Relaxed structures from a DFT study of the gas-phase abstraction ScBr3 + SiH3 → ScBr2 + SiH3Br

They can include metastable forms and fragments. Learned potentials proposed many of the starting structures.

The reactants' complex (3 Br, 3 H, 1 Sc and 1 Si atoms, doublet), relaxed in ωB97X-D3(BJ):
8
pbc="F F F"
Sc -0.266 -0.146 -1.531
Br -2.599 -0.805 -1.466
Br 0.304 2.182 -0.928
Br 1.553 -1.642 -2.105
Si 0.22 0.172 1.2
H 1.616 0.519 1.529
H -0.785 1.004 1.891
H -0.043 -1.285 1.41
